Relaxed structures: Fm-3m BaF2(110) on P-43m Cu3TaS4(110)

3 cells of BaF2(110) on 2 of Cu3TaS4(110), with [1-1-2] along [1-10]; the film is strained by +2.2% and +2.2% in the plane and −1.8% along its normal. The learned potential PET-MAD placed the film on the substrate, for up to three pairs of terminations. DFT then relaxed up to 6 Å on each side of the interface, with the rest of the substrate held and the rest of the film rigid, and the same atoms of each slab alone.

The interface (27 Ba, 30 Cu, 54 F, 40 S and 10 Ta atoms), relaxed in r2SCAN+rVV10:
161
Lattice="0 7.7047 0 -10.8961 0 0 0 0 51.2" pbc="T T F"
S -6.725 4.212 6.576
S -1.277 4.212 6.576
Cu -7.927 6 7.027
Cu -2.478 6 7.027
S -9.53 2.035 8.435
S -4.082 2.035 8.435
Ta -8.155 3.852 8.391
Ta -2.707 3.852 8.391
Cu -10.88 3.923 8.489
Cu -5.432 3.923 8.489
S -9.494 5.798 8.576
S -4.046 5.798 8.576
S -6.86 3.804 10.307
S -1.412 3.804 10.307
Cu -8.243 1.918 10.352
Cu -2.795 1.918 10.352
Cu -8.118 5.724 10.428
Cu -2.67 5.724 10.428
S -6.843 7.703 10.426
S -1.395 7.703 10.426
Ta -8.172 0 12.306
Cu -5.448 0 12.306
Ta -2.724 0 12.306
Cu 0 0 12.306
S -9.505 1.885 12.306
S -4.057 1.885 12.306
S -9.505 5.819 12.306
S -4.057 5.819 12.306
S -6.839 0 14.191
S -1.391 0 14.191
Cu -8.172 1.926 14.232
Cu -2.724 1.926 14.232
Cu -8.172 5.779 14.232
Cu -2.724 5.779 14.232
S -6.839 3.852 14.273
S -1.391 3.852 14.273
S -9.505 1.967 16.158
S -4.057 1.967 16.158
Ta -8.172 3.852 16.158
Cu -5.448 3.852 16.158
Ta -2.724 3.852 16.158
Cu 0 3.852 16.158
S -9.505 5.738 16.158
S -4.057 5.738 16.158
S -6.839 3.852 18.044
S -1.391 3.852 18.044
S -6.839 0 18.125
S -1.391 0 18.125
Cu -8.172 1.926 18.084
Cu -2.724 1.926 18.084
Cu -8.172 5.779 18.084
Cu -2.724 5.779 18.084
Ta -8.172 0 20.011
Cu -5.448 0 20.011
Ta -2.724 0 20.011
Cu 0 0 20.011
S -9.505 1.885 20.011
S -4.057 1.885 20.011
S -9.505 5.819 20.011
S -4.057 5.819 20.011
S -1.405 0.013 21.902
Cu -8.209 1.893 21.912
S -1.451 3.934 21.906
Cu -8.003 5.688 21.907
Cu -2.807 5.811 21.92
S -6.819 7.689 21.882
Cu -2.713 1.954 22.009
S -6.744 3.724 22.005
Cu -10.806 4.058 23.632
S -9.648 2.016 23.734
S -4.209 5.757 23.802
Ta -8.114 3.703 23.869
Cu -5.373 3.673 23.95
Ta -2.636 4.034 23.895
S -9.25 5.746 23.888
S -3.756 2.039 24.106
S -1.14 4.712 25.512
Cu -2.821 6.17 25.501
S -6.842 3.521 25.781
Cu -8.324 5.283 25.862
F -3.152 7.097 27.126
Ba -8.966 0.855 27.532
F -8.191 6.028 27.582
F -0.59 0.512 27.653
F -6.402 0.576 27.711
Ba -1.745 2.714 27.72
F -10.05 3.154 27.664
Ba -5.428 5.92 27.673
F -4.048 3.777 28.092
Ba -5.417 2.004 29.637
F -0.987 4.409 29.596
F -6.446 4.556 29.65
Ba -1.773 6.954 29.626
F -8.14 2.012 29.69
Ba -9.122 4.525 29.677
F -9.918 7.063 29.673
F -4.486 7.057 29.746
F -2.74 1.708 29.826
Ba -9.063 0.643 31.809
F -0.871 0.604 31.779
F -6.348 0.655 31.783
F -10.023 3.205 31.798
F -4.529 3.25 31.82
Ba -1.826 3.182 31.844
F -2.705 5.725 31.814
F -8.153 5.802 31.834
Ba -5.444 5.787 31.833
F -8.155 1.936 33.955
Ba -5.441 1.918 33.955
F -2.729 1.903 33.956
Ba -9.073 4.486 33.955
F -6.361 4.471 33.956
F -0.891 4.504 33.955
F -9.993 7.04 33.956
F -4.523 7.072 33.955
Ba -1.809 7.055 33.955
Ba -9.073 0.634 36.093
F -6.361 0.619 36.093
F -0.891 0.652 36.093
F -9.993 3.187 36.093
F -4.523 3.22 36.093
Ba -1.809 3.202 36.093
F -8.155 5.788 36.093
Ba -5.441 5.771 36.093
F -2.729 5.755 36.093
F -8.155 1.936 38.23
Ba -5.441 1.918 38.23
F -2.729 1.903 38.231
Ba -9.073 4.486 38.23
F -6.361 4.471 38.231
F -0.891 4.504 38.23
F -9.993 7.04 38.231
F -4.523 7.072 38.23
Ba -1.809 7.055 38.23
Ba -9.074 0.634 40.355
F -6.357 0.624 40.389
F -0.892 0.65 40.389
F -9.989 3.192 40.389
F -4.524 3.218 40.389
Ba -1.81 3.203 40.355
F -8.156 5.787 40.389
Ba -5.442 5.771 40.355
F -2.725 5.761 40.389
F -8.159 1.928 42.515
F -2.723 1.911 42.517
F -6.355 4.479 42.517
F -0.895 4.496 42.515
F -9.987 7.047 42.517
F -4.527 7.064 42.515
Ba -5.441 1.917 42.606
Ba -9.073 4.486 42.606
Ba -1.809 7.054 42.606
Ba -9.074 0.632 44.524
Ba -1.81 3.201 44.524
Ba -5.442 5.769 44.524
F -6.433 0.514 44.6
F -0.817 0.751 44.608
F -10.065 3.082 44.6
F -4.449 3.319 44.608
F -2.801 5.651 44.6
F -8.081 5.888 44.608

The strained slab of Fm-3m BaF2(110) alone (27 Ba and 54 F atoms), relaxed in r2SCAN+rVV10:
81
Lattice="0 7.7047 0 -10.8961 0 0 0 0 30.24" pbc="T T F"
F -6.426 0.525 6.607
F -0.812 0.765 6.604
F -10.06 3.096 6.611
F -4.444 3.331 6.602
F -2.796 5.662 6.612
F -8.074 5.901 6.602
Ba -9.068 0.647 6.689
Ba -1.805 3.215 6.689
Ba -5.437 5.781 6.688
Ba -5.436 1.929 8.602
Ba -9.069 4.499 8.604
Ba -1.805 7.069 8.604
F -8.152 1.943 8.7
F -2.718 1.922 8.696
F -6.35 4.49 8.696
F -0.889 4.51 8.699
F -9.983 7.058 8.696
F -4.522 7.079 8.697
F -6.354 0.633 10.829
F -0.887 0.658 10.827
F -9.986 3.2 10.829
F -4.519 3.229 10.829
F -8.15 5.796 10.828
F -2.723 5.769 10.829
Ba -9.066 0.642 10.862
Ba -1.802 3.211 10.862
Ba -5.434 5.779 10.861
F -8.149 1.944 12.985
Ba -5.435 1.927 12.984
F -2.723 1.912 12.985
Ba -9.067 4.495 12.984
F -6.355 4.48 12.985
F -0.885 4.513 12.985
F -9.987 7.048 12.985
F -4.517 7.081 12.985
Ba -1.803 7.063 12.984
Ba -9.067 0.643 15.122
F -6.355 0.628 15.123
F -0.885 0.66 15.122
F -9.987 3.196 15.123
F -4.517 3.228 15.122
Ba -1.803 3.211 15.122
F -8.149 5.797 15.122
Ba -5.435 5.779 15.122
F -2.723 5.764 15.123
F -8.149 1.944 17.26
Ba -5.435 1.927 17.26
F -2.723 1.912 17.26
Ba -9.067 4.495 17.26
F -6.355 4.48 17.26
F -0.885 4.513 17.26
F -9.987 7.048 17.26
F -4.517 7.081 17.26
Ba -1.803 7.063 17.26
Ba -9.068 0.643 19.385
F -6.351 0.633 19.418
F -0.886 0.659 19.418
F -9.983 3.201 19.418
F -4.518 3.227 19.418
Ba -1.804 3.211 19.385
F -8.15 5.795 19.418
Ba -5.436 5.779 19.385
F -2.719 5.769 19.418
F -8.153 1.936 21.544
F -2.717 1.919 21.546
F -6.349 4.488 21.546
F -0.889 4.505 21.544
F -9.981 7.056 21.546
F -4.521 7.073 21.544
Ba -5.435 1.926 21.635
Ba -9.067 4.494 21.635
Ba -1.803 7.062 21.635
F -6.427 0.523 23.629
Ba -9.068 0.641 23.553
F -0.811 0.76 23.638
F -10.059 3.091 23.629
Ba -1.804 3.209 23.553
F -4.443 3.328 23.638
F -2.795 5.659 23.629
Ba -5.436 5.777 23.553
F -8.075 5.896 23.638
